Relaxed structures from a DFT study of the etch step Br2(g) → 2 Br (each on 1 Si) (Br2 breaking its Br-Br bond) on bare Si(100), with buckled dimers (p(2×2))

They can include metastable forms, forms that only their symmetry keeps from distorting, and reference structures, such as a clean host or a free molecule. Many lattices were held, and may come from another functional. Learned potentials proposed many of the starting structures, and made any amorphous part.

A slab (2 Br, 16 H and 56 Si atoms), relaxed in r2SCAN+rVV10 with the first 32 atoms held:
74
Lattice="10.8715 0 0 0 10.8715 0 0 0 27.5" pbc="T T F"
H 0.814 0.797 6.007
H 6.227 0.815 6
H 1.92 1.904 6.007
H 7.338 1.927 6
H 3.515 3.532 6.007
H 8.969 3.509 6
H 4.622 4.638 6.007
H 10.08 4.62 6
H 6.25 6.233 6.007
H 0.791 6.251 6
H 7.356 7.339 6.007
H 1.903 7.362 6
H 3.533 8.945 6
H 8.951 8.968 6.007
H 4.644 10.056 6
H 10.057 10.074 6.007
Si 0 0 6.928
Si 5.436 0 6.928
Si 2.718 2.718 6.928
Si 8.154 2.718 6.928
Si 0 5.436 6.928
Si 5.436 5.436 6.928
Si 2.718 8.154 6.928
Si 8.154 8.154 6.928
Si 4.077 1.359 8.287
Si 9.513 1.359 8.287
Si 1.359 4.077 8.287
Si 6.795 4.077 8.287
Si 4.077 6.795 8.287
Si 9.513 6.795 8.287
Si 1.359 9.513 8.287
Si 6.795 9.513 8.287
Si 8.14 0.003 9.646
Si 5.475 2.685 9.643
Si 10.829 2.76 9.635
Si 2.715 5.45 9.646
Si 8.174 5.415 9.636
Si 0.033 8.114 9.643
Si 5.39 8.2 9.636
Si 2.723 10.867 9.647
Si 1.331 1.388 10.907
Si 4.092 4.058 10.924
Si 6.781 6.809 10.874
Si 9.533 9.498 10.924
Si 6.81 1.34 11.08
Si 9.501 4.089 11.092
Si 1.379 6.781 11.08
Si 4.057 9.532 11.092
Si 2.722 2.713 12.243
Si 5.462 5.457 12.227
Si 8.134 8.127 12.227
Si 0.005 10.87 12.243
Si 5.405 0.038 12.489
Si 8.176 2.682 12.483
Si 0.037 5.414 12.482
Si 2.68 8.186 12.49
Si 6.659 4.017 13.726
Si 4.128 6.761 13.712
Si 9.575 6.93 13.726
Si 6.833 9.464 13.709
Si 9.689 1.38 13.783
Si 3.999 1.477 13.755
Si 1.342 3.903 13.781
Si 1.243 9.594 13.755
Si 3.405 4.681 14.48
Si 7.629 5.963 14.484
Si 8.912 10.188 14.48
Si 2.169 0.553 14.929
Si 5.974 7.621 14.887
Si 4.992 3.127 15.163
Si 10.465 8.599 15.161
Si 0.456 2.266 15.262
Br 2.89 10.704 16.94
Br 5.715 7.894 17.084

A slab (2 Br, 16 H and 56 Si atoms), relaxed in r2SCAN+rVV10 with the first 32 atoms held:
74
Lattice="10.8715 0 0 0 10.8715 0 0 0 27.5" pbc="T T F"
H 0.814 0.797 6.007
H 6.227 0.815 6
H 1.92 1.904 6.007
H 7.338 1.927 6
H 3.515 3.532 6.007
H 8.969 3.509 6
H 4.622 4.638 6.007
H 10.08 4.62 6
H 6.25 6.233 6.007
H 0.791 6.251 6
H 7.356 7.339 6.007
H 1.903 7.362 6
H 3.533 8.945 6
H 8.951 8.968 6.007
H 4.644 10.056 6
H 10.057 10.074 6.007
Si 0 0 6.928
Si 5.436 0 6.928
Si 2.718 2.718 6.928
Si 8.154 2.718 6.928
Si 0 5.436 6.928
Si 5.436 5.436 6.928
Si 2.718 8.154 6.928
Si 8.154 8.154 6.928
Si 4.077 1.359 8.287
Si 9.513 1.359 8.287
Si 1.359 4.077 8.287
Si 6.795 4.077 8.287
Si 4.077 6.795 8.287
Si 9.513 6.795 8.287
Si 1.359 9.513 8.287
Si 6.795 9.513 8.287
Si 8.147 0.006 9.646
Si 5.479 2.675 9.636
Si 10.835 2.759 9.643
Si 8.164 5.426 9.644
Si 2.697 5.456 9.638
Si 0.044 8.11 9.641
Si 5.395 8.19 9.643
Si 2.728 10.861 9.645
Si 1.345 1.379 10.913
Si 4.09 4.063 10.878
Si 6.775 6.808 10.913
Si 9.537 9.488 10.907
Si 6.813 1.341 11.089
Si 9.502 4.101 11.088
Si 1.372 6.782 11.103
Si 4.052 9.523 11.088
Si 10.87 0 12.238
Si 2.706 2.755 12.212
Si 5.397 5.448 12.212
Si 8.154 8.153 12.237
Si 8.169 2.712 12.484
Si 10.866 5.437 12.51
Si 2.716 8.159 12.511
Si 5.442 10.856 12.483
Si 4.023 1.45 13.699
Si 1.392 3.956 13.743
Si 6.701 4.13 13.698
Si 4.198 6.762 13.744
Si 9.658 1.365 13.765
Si 9.518 6.949 13.776
Si 6.791 9.366 13.763
Si 1.203 9.506 13.775
Si 1.957 0.714 14.491
Si 7.439 6.195 14.494
Si 8.846 10.18 14.499
Si 4.882 3.27 14.92
Si 3.174 4.98 14.896
Si 0.434 2.318 15.19
Si 5.837 7.721 15.189
Si 10.418 8.607 15.224
Br 5.485 2.674 16.99
Br 2.62 5.525 16.993
